Relaxed structures: In0.75Al0.25As/In0.5625Al0.4375As0.5Sb0.5 on In0.875Al0.125As(001)

Each layer is strained to the substrate's lattice, and an alloy is one quasirandom cell.

Bulk In0.5625Al0.4375As0.5Sb0.5, strained in its (001) plane (7 Al, 8 As, 9 In and 8 Sb atoms), relaxed in r2SCAN+rVV10:
32
Lattice="8.5334 0 0 0 8.5334 0 0 0 12.4421" pbc="T T T"
Al 4.207 4.255 0.634
Al 4.275 0.007 0.731
In 0.077 4.339 0.738
In 8.494 8.49 0.825
As 2.28 4.301 2.14
As 2.261 8.498 2.155
As 6.242 0.048 2.254
Sb 6.293 4.195 2.267
In 2.199 2.14 3.644
Al 6.338 2 3.736
In 2.278 6.389 3.746
In 6.272 6.487 3.87
Sb 8.473 2.079 5.267
Sb 4.334 2.19 5.422
Sb 0.048 6.444 5.409
As 4.229 6.35 5.505
Al 4.288 4.37 6.933
In 8.482 4.216 7.042
In 4.206 8.464 7.044
In 0.09 0.051 7.173
Sb 2.251 4.19 8.596
As 2.204 0.074 8.713
Sb 6.253 4.313 8.71
Sb 6.359 8.505 8.791
Al 2.306 2.042 10.153
In 2.175 6.466 10.235
Al 6.217 2.155 10.251
Al 6.354 6.393 10.368
Sb 0.023 2.125 11.521
As 8.46 6.432 11.643
As 4.229 2.103 11.741
As 4.336 6.422 11.818

A superlattice of the two layers (15 Al, 36 As, 33 In and 12 Sb atoms), relaxed in r2SCAN:
96
Lattice="8.5334 0 0 0 8.5334 0 0 0 36.4069" pbc="T T T"
In 8.523 4.247 0.723
Al 4.271 4.347 0.688
In 4.247 8.47 0.688
In 0.023 0.016 0.776
As 2.253 4.278 2.131
As 6.274 4.287 2.135
As 6.369 8.52 2.223
As 2.17 8.52 2.271
In 2.219 2.166 3.715
In 6.318 2.154 3.692
In 6.345 6.383 3.733
In 2.196 6.365 3.766
As 8.528 2.149 5.105
As 8.519 6.391 5.186
As 4.275 2.139 5.358
As 4.293 6.398 5.394
Al 4.284 0.02 6.686
In 8.507 0.033 6.661
In 8.504 4.24 6.664
Al 4.287 4.251 6.682
As 2.228 4.265 8.02
As 2.236 0.006 8.05
As 6.287 0.106 8.142
As 6.297 4.165 8.115
In 2.185 2.152 9.565
Al 6.347 2.156 9.558
In 2.19 6.385 9.559
In 6.349 6.385 9.553
As 8.43 2.142 10.907
As -0.001 6.4 11
As 4.373 2.243 11.055
As 4.273 6.3 11.152
In 4.297 0.03 12.497
In 8.502 0.028 12.483
Al 4.285 4.247 12.517
In 8.515 4.246 12.5
As 2.24 4.246 13.914
As 2.138 0.02 13.962
As 6.395 0.01 14.043
As 6.292 4.261 13.953
In 2.18 2.134 15.494
In 6.352 2.159 15.539
In 2.193 6.4 15.46
In 6.344 6.378 15.513
As 0.014 6.41 16.929
As 0.016 2.138 16.968
As 4.247 2.121 17.132
As 4.256 6.417 17.126
In 0.069 4.292 18.445
Al 4.203 4.268 18.404
Al 4.262 0.006 18.475
In 8.523 8.525 18.492
As 6.269 0.043 19.941
As 2.258 4.287 19.872
As 2.251 8.51 19.885
Sb 6.302 4.209 19.997
Al 6.344 1.993 21.429
In 2.203 2.14 21.379
In 2.253 6.387 21.453
In 6.296 6.503 21.583
Sb 8.465 2.076 22.974
Sb 4.353 2.188 23.126
Sb 0.05 6.448 23.138
As 4.23 6.35 23.187
Al 4.292 4.375 24.622
In 8.475 4.208 24.745
In 4.21 8.456 24.734
In 0.091 0.062 24.883
Sb 2.254 4.184 26.28
As 2.21 0.07 26.401
Sb 6.247 4.312 26.405
Sb 6.356 8.501 26.484
Al 2.308 2.035 27.833
Al 6.215 2.151 27.934
In 2.175 6.462 27.915
Al 6.353 6.39 28.055
Sb 0.025 2.119 29.196
As 8.46 6.434 29.32
As 4.227 2.095 29.412
As 4.334 6.422 29.494
Al 4.199 4.247 30.73
Al 4.279 0.006 30.846
In 0.083 4.337 30.844
In 8.489 8.488 30.946
As 2.284 4.296 32.241
Sb 6.284 4.177 32.339
As 2.266 8.49 32.261
As 6.237 0.046 32.378
In 2.201 2.133 33.737
Al 6.335 2.016 33.843
In 2.308 6.381 33.849
In 6.244 6.448 33.948
Sb 8.478 2.102 35.357
Sb 0.037 6.421 35.437
Sb 4.325 2.214 35.517
As 4.243 6.309 35.625
